Relaxed structures from a DFT study of interstitial O in amorphous In-Ga-Zn oxide (In:Ga:Zn = 1:3:2)

They can include metastable forms and reference structures, such as a clean host or a free molecule. Learned potentials proposed many of the starting structures, and made any amorphous part.

A periodic cell (Ga36In12O97Zn24, charge -2), relaxed in HSE06:
169
Lattice="12.9295 0 0 0 12.9295 0 0 0 12.9295" pbc="T T T"
Ga 4.157 6.485 0.076
Ga 1.121 7.696 0.077
O 1.71 11.355 0.136
O 1.894 1.92 0.465
Ga 3.696 1.942 0.592
O 6.693 2.071 0.572
O 5.501 7.643 0.605
O 0.4 6.201 0.849
O 4.697 10.509 0.762
O 4.152 0.178 0.937
In 8.475 3.359 0.905
O 5.973 5.164 0.857
Ga 7.171 6.599 1.087
In 11.329 6.15 1.331
O 3.309 5.527 1.373
Ga 10.947 9.767 1.411
O 1.49 8.69 1.618
O 7.218 12.17 1.709
O 10.335 12.498 1.671
Ga 1.282 10.533 1.762
O 0.282 0.525 1.855
O 8.621 5.125 1.941
O 10.721 7.991 2.046
O 3.853 2.959 2.111
Zn 1.537 5.167 2.109
O 12.376 10.746 2.078
Ga 1.301 2.011 2.235
Ga 4.825 4.586 2.196
O 9.273 10.026 2.178
Ga 6.651 1.779 2.429
O 8.513 1.856 2.445
In 5.234 11.786 2.422
Ga 8.824 11.774 2.472
O 7.399 7.675 2.566
O 0.569 3.584 2.67
Ga 11.87 12.619 2.725
O 2.569 11.358 2.804
O 6.247 3.462 3.08
O 11.21 5.185 3.145
Ga 9.056 8.339 3.094
Ga 2.185 7.988 3.24
O 3.915 8.482 3.376
O 5.56 0.738 3.513
Zn 5.59 7.594 3.483
O 4.956 5.743 3.625
Ga 9.254 4.999 3.659
O 11.226 1.277 3.752
O 2.202 1.351 3.772
Zn 11.907 3.384 3.803
O 1.549 6.354 3.798
Zn 4.003 2.071 3.871
Ga 9.385 1.5 4.035
Ga 1.796 12.493 4.003
O 5.457 10.756 4.199
O 9.135 12.422 4.157
O 9.466 6.798 4.271
O 1.566 9.301 4.377
O 12.889 12.339 4.36
O 9.848 3.428 4.509
Zn 11.444 6.482 4.611
O 8.931 9.387 4.694
In 5.883 4.499 4.926
In 3.589 9.979 4.851
Zn 6.968 9.894 5.103
O 7.912 4.912 5.254
O 6.437 8.005 5.259
Zn 6.186 1.205 5.396
O 8.048 1.715 5.365
Ga 12.108 0.752 5.467
O 4.858 2.742 5.511
O 2.727 11.892 5.499
O 12.452 2.655 5.632
Ga 1.443 5.787 5.559
Zn 7.962 6.889 5.591
O 12.57 5.318 5.755
O 11.626 8.039 5.795
Zn 0.41 9.007 5.788
Ga 9.44 11.728 5.853
Ga 8.545 3.323 6.118
O 2.348 4.325 6.144
Ga 9.976 8.836 6.113
O 10.567 0.209 6.346
O 7.712 11.241 6.373
O 3.81 8.862 6.596
O 5.302 5.495 6.696
Zn 5.188 7.526 6.725
O 0.58 0.568 6.793
In 1.346 2.569 6.766
Ga 11.654 3.942 6.845
O 1.24 7.242 6.785
O 10.435 10.462 6.796
Ga 1.53 11.914 6.902
Zn 4.041 3.87 7.094
O 8.959 7.675 7.089
O 0.478 10.447 7.078
O 5.906 0.533 7.2
O 10.018 3.015 7.263
O 10.742 5.429 7.522
In 12.259 6.788 7.629
Zn 4.006 0.454 7.733
O 7.418 3.447 7.684
O 3.059 2.165 7.826
Ga 7.018 12.082 7.812
Zn 9.944 1.195 7.87
Zn 2.533 8.292 7.895
O 0.035 3.489 8.155
Zn 6.404 5.097 8.305
O 6.233 7.724 8.348
O 2.741 12.019 8.273
In 11.829 10.456 8.43
Zn 9.385 4.534 8.543
Zn 6.425 2.026 8.622
O 8.46 12.923 8.598
Ga 8.052 7.589 8.668
O 12.006 8.442 8.843
O 4.792 4.111 9.011
O 5.965 11.171 9.016
O 8.053 5.817 9.285
O 3.295 6.991 9.297
O 4.766 0.942 9.563
O 10.746 0.911 9.61
Zn 6.169 9.266 9.557
O 2.305 9.424 9.553
O 12.789 6.016 9.679
Ga 0.439 4.291 9.78
O 8.104 8.966 9.844
Ga 2.063 11.251 9.819
Ga 3.693 5.327 9.889
O 10.493 10.915 9.94
O 0.226 11.505 9.878
In 3.175 2.248 10.046
O 2.255 4.15 10.082
Ga 9.523 12.446 10.057
In 12.681 0.886 10.248
Ga 5.051 12.171 10.238
O 9.969 3.959 10.312
O 7.089 1.961 10.428
Ga 12.056 7.559 10.49
O 1.729 0.886 10.564
Ga 3.308 8.317 10.602
O 10.282 7.356 10.853
Zn 8.725 2.609 10.95
O 12.658 3.058 10.989
O 4.934 9.065 11.034
O 3.481 11.594 11.008
In 9.055 5.73 11.31
Zn 11.868 10.969 11.445
O 4.601 5.551 11.46
In 9.041 8.907 11.69
O 8.926 12.711 11.748
Ga 11.128 3.577 11.755
O 0.051 8.439 11.765
O 5.938 12.557 11.784
Ga 6.099 1.433 11.861
O 4.511 2.499 11.92
O 7.804 4.155 11.988
Zn 5.885 4.261 12.03
O 12.101 12.878 12.056
O 2.795 7.559 12.217
O 7.369 9.907 12.483
O 9.988 2.363 12.616
O 8.241 7.109 12.624
O 10.665 9.933 12.56
O 10.673 5.062 12.692
Ga 5.687 9.263 12.732
Zn 7.503 11.795 12.702
Zn 0.909 0.259 12.917
Zn 10.386 0.432 12.887
Ga 3.523 11.66 12.871
